Relaxed surfaces of Sb2I2V (P-3m1)

Miller indices refer to the conventional cell with roughly a = 4.1 Å, c = 11.8 Å. A slab's termination, or an adsorbate's site, needn't be the most stable one. Unless it was free, the lattice is the bulk crystal's, which may come from another functional.

A (0001) slab (8 I, 8 Sb and 4 V atoms), relaxed in r2SCAN+rVV10 with the first 4 atoms held:
20
Lattice="4.0816 0 0 0 14.0672 0 0 0 22.9191" pbc="T T F"
I 0 2.371 10.491
I 2.041 5.886 10.547
I 0 9.404 10.491
I 2.041 12.92 10.547
I 2.041 1.181 7.335
I 0 4.699 7.276
I 2.041 8.214 7.335
I 0 11.732 7.276
V 2.041 3.565 8.905
V 0 7.018 8.923
V 2.041 10.599 8.905
V 0 14.052 8.923
Sb 2.041 1.251 14.026
Sb 0 4.763 14.028
Sb 2.041 8.285 14.026
Sb 0 11.797 14.028
Sb 0 2.417 15.65
Sb 2.041 5.937 15.646
Sb 0 9.451 15.65
Sb 2.041 12.97 15.646

A (10-15) slab (48 I, 48 Sb and 24 V atoms), relaxed in r2SCAN+rVV10:
120
Lattice="16.2642 0 0 -5.9906 21.2303 0 0 0 28.4179" pbc="T T F"
I -1.971 20.356 7.581
I 2.085 20.367 7.619
I 6.161 20.356 7.581
I 10.217 20.367 7.619
Sb -1.936 11.151 8.919
Sb 6.196 11.151 8.919
Sb 2.132 11.184 8.962
Sb 10.264 11.184 8.962
I 2.021 2.449 9.334
I 10.153 2.449 9.334
I 6.091 2.487 9.278
I 14.223 2.487 9.278
V -3.99 20.898 9.396
V 0.036 20.94 9.398
V 4.142 20.898 9.396
V 8.169 20.94 9.398
Sb 0.104 9.356 9.683
Sb 4.158 9.373 9.728
Sb 8.236 9.356 9.683
Sb 12.29 9.373 9.728
Sb -3.972 14.179 10.859
Sb 0.089 14.184 10.858
Sb 4.16 14.179 10.859
Sb 8.221 14.184 10.858
I 0.019 5.429 11.218
I 8.151 5.429 11.218
V 4.086 2.546 11.293
V 12.218 2.546 11.293
V -0.04 2.595 11.303
V 8.092 2.595 11.303
I 4.088 5.391 11.267
I 12.22 5.391 11.267
I -1.969 20.925 11.416
I 6.164 20.925 11.416
I 2.094 20.968 11.389
I 10.226 20.968 11.389
Sb -1.939 12.289 11.552
Sb 2.121 12.325 11.591
Sb 6.193 12.289 11.552
Sb 10.254 12.325 11.591
Sb -1.933 17.078 12.877
Sb 2.131 17.074 12.875
Sb 6.199 17.078 12.877
Sb 10.264 17.074 12.875
V 2.027 5.529 13.235
V 6.149 5.489 13.233
V 10.159 5.529 13.235
V 14.281 5.489 13.233
I -1.972 8.337 13.214
I 6.16 8.337 13.214
I 2.085 8.372 13.17
I 10.217 8.372 13.17
I 2.025 2.689 13.265
I 6.087 2.655 13.314
I 10.158 2.689 13.265
I 14.219 2.655 13.314
Sb -3.964 15.185 13.532
Sb 0.097 15.184 13.533
Sb 4.168 15.185 13.532
Sb 8.229 15.184 13.533
Sb -3.976 20.003 14.885
Sb 0.085 20.001 14.886
Sb 4.156 20.003 14.885
Sb 8.217 20.001 14.886
I 4.157 11.301 15.104
I 12.289 11.301 15.104
I 0.026 5.584 15.248
I 4.084 5.62 15.204
I 8.159 5.584 15.248
I 12.216 5.62 15.204
V 0.085 8.427 15.183
V 8.217 8.427 15.183
V 4.095 8.467 15.185
V 12.227 8.467 15.185
I 0.086 11.267 15.153
I 8.218 11.267 15.153
Sb -1.946 18.109 15.541
Sb 2.122 18.113 15.543
Sb 6.186 18.109 15.541
Sb 10.254 18.113 15.543
Sb -0.01 1.631 16.827
Sb 8.123 1.631 16.827
Sb 4.051 1.667 16.866
Sb 12.183 1.667 16.866
I 2.16 14.218 17.029
I 10.292 14.218 17.029
I -1.91 14.262 17.002
I 6.222 14.262 17.002
V -1.974 11.41 17.125
V 2.151 11.361 17.115
V 6.158 11.41 17.125
V 10.284 11.361 17.115
I 2.093 8.527 17.2
I 10.225 8.527 17.2
I -1.976 8.565 17.151
I 6.156 8.565 17.151
Sb -3.967 21.002 17.56
Sb 0.093 21.007 17.559
Sb 4.165 21.002 17.56
Sb 8.225 21.007 17.559
Sb 2.008 4.6 18.735
Sb 6.086 4.583 18.69
Sb 10.14 4.6 18.735
Sb 14.218 4.583 18.69
V -3.915 14.246 19.02
V 4.217 14.246 19.02
V 0.111 14.288 19.022
V 8.243 14.288 19.022
I 0.091 11.507 19.084
I 4.153 11.469 19.139
I 8.223 11.507 19.084
I 12.285 11.469 19.139
Sb -0.02 2.772 19.456
Sb 4.048 2.805 19.499
Sb 8.112 2.772 19.456
Sb 12.18 2.805 19.499
I -1.908 14.83 20.837
I 2.169 14.82 20.799
I 6.225 14.83 20.837
I 10.301 14.82 20.799

A (01-14) slab (16 I, 16 Sb and 8 V atoms), relaxed in r2SCAN+rVV10 with the first 18 atoms held:
40
Lattice="4.0816 0 0 0 18.3487 0 0 0 33.0505" pbc="T T F"
V 2.041 11.893 12.324
Sb 0 4.106 12.446
I 0 9.957 12.767
I 2.041 16.46 14.12
Sb 2.041 3.963 14.441
V 0 14.524 14.562
Sb 2.041 6.804 14.712
I 2.041 12.61 15.075
I 0 0.838 16.344
Sb 0 6.643 16.706
V 2.041 17.272 16.856
Sb 0 9.484 16.978
I 0 15.336 17.299
I 2.041 3.49 18.652
Sb 2.041 9.342 18.973
V 0 1.554 19.094
Sb 2.041 12.183 19.245
I 2.041 17.988 19.607
I 0 8.383 7.29
Sb 0 17.043 7.948
V 2.041 6.509 7.995
I 0 4.624 8.096
I 2.041 11.068 9.584
Sb 2.041 16.911 9.899
V 0 9.132 10.051
Sb 2.041 1.425 10.151
I 2.041 7.243 10.649
I 0 13.801 11.805
Sb 0 1.266 12.147
I 0 6.209 20.778
Sb 0 12.023 21.243
V 2.041 4.319 21.368
Sb 0 14.87 21.502
I 0 2.389 21.831
I 2.041 8.8 23.348
V 0 6.914 23.441
Sb 2.041 14.739 23.498
Sb 2.041 17.603 23.741
I 2.041 5.036 24.138
Sb 0 17.53 25.693

A (01-13) slab (40 I, 40 Sb and 20 V atoms), relaxed in r2SCAN+rVV10 with the first 40 atoms held:
100
Lattice="16.2642 0 0 -6.1154 15.8846 0 0 0 27.6916" pbc="T T F"
Sb -2.123 12.758 11.862
Sb 1.949 12.756 11.869
Sb 6.009 12.758 11.862
Sb 10.081 12.756 11.869
Sb -2.13 15.535 12.535
Sb 1.93 15.536 12.529
Sb 6.002 15.535 12.535
Sb 10.062 15.536 12.529
I 3.975 9.346 13.338
I 12.107 9.346 13.338
I -0.092 9.387 13.3
I 8.04 9.387 13.3
V -2.099 7.387 13.53
V 1.912 7.378 13.495
V 6.033 7.387 13.53
V 10.044 7.378 13.495
I -0.094 5.379 13.725
I 3.971 5.42 13.687
I 8.038 5.379 13.725
I 12.103 5.42 13.687
Sb -4.172 15.115 14.49
Sb -0.1 15.114 14.496
Sb 3.96 15.115 14.49
Sb 8.033 15.114 14.496
Sb 1.937 2.008 15.163
Sb 5.996 2.009 15.156
Sb 10.069 2.008 15.163
Sb 14.129 2.009 15.156
I -2.141 11.744 15.928
I 5.991 11.744 15.928
I 1.926 11.703 15.966
I 10.058 11.703 15.966
V -0.136 9.736 16.123
V 7.996 9.736 16.123
V 3.985 9.745 16.158
V 12.117 9.745 16.158
I 1.922 7.777 16.315
I 10.054 7.777 16.315
I -2.143 7.736 16.353
I 5.989 7.736 16.353
Sb 1.937 11.266 6.962
Sb 10.069 11.266 6.962
I 4.03 4.56 8.048
I 12.163 4.56 8.048
I -0.035 4.537 8.096
I 8.097 4.537 8.096
I -0.027 0.705 8.281
I 4.029 0.664 8.282
I 8.105 0.705 8.281
I 12.161 0.664 8.282
V 6.048 2.563 8.427
V 14.181 2.563 8.427
V 2.023 2.576 8.462
V 10.155 2.576 8.462
Sb 0.498 10.427 9.219
Sb 3.379 10.414 9.213
Sb 8.63 10.427 9.219
Sb 11.511 10.414 9.213
Sb -4.193 13.157 9.897
Sb -0.047 13.175 9.908
Sb 3.94 13.157 9.897
Sb 8.085 13.175 9.908
I -2.104 6.952 10.704
I 1.962 6.951 10.672
I 6.028 6.952 10.704
I 10.094 6.951 10.672
V -0.048 4.978 10.935
V 3.973 4.964 10.892
V 8.084 4.978 10.935
V 12.105 4.964 10.892
I 1.96 2.978 11.195
I 6.028 3.021 11.154
I 10.092 2.978 11.195
I 14.16 3.021 11.154
Sb 4.041 1.097 16.998
Sb 12.173 1.097 16.998
Sb -0.129 1.479 17.075
Sb 8.003 1.479 17.075
Sb -0.91 4.105 17.861
Sb 7.222 4.105 17.861
Sb 2.959 4.63 18.084
Sb 11.091 4.63 18.084
V -2.198 12.066 18.673
V 1.91 12.068 18.709
V 5.934 12.066 18.673
V 10.042 12.068 18.709
I -0.143 13.924 18.922
I 7.99 13.924 18.922
I -4.21 13.965 18.927
I 3.923 13.965 18.927
I -0.142 10.088 18.976
I 3.931 10.065 19.018
I 7.99 10.088 18.976
I 12.063 10.065 19.018
Sb 4.929 2.88 19.131
Sb 13.061 2.88 19.131
Sb 1.016 3.736 19.965
Sb 9.148 3.736 19.965
Sb 2.167 6.293 20.23
Sb 10.299 6.293 20.23
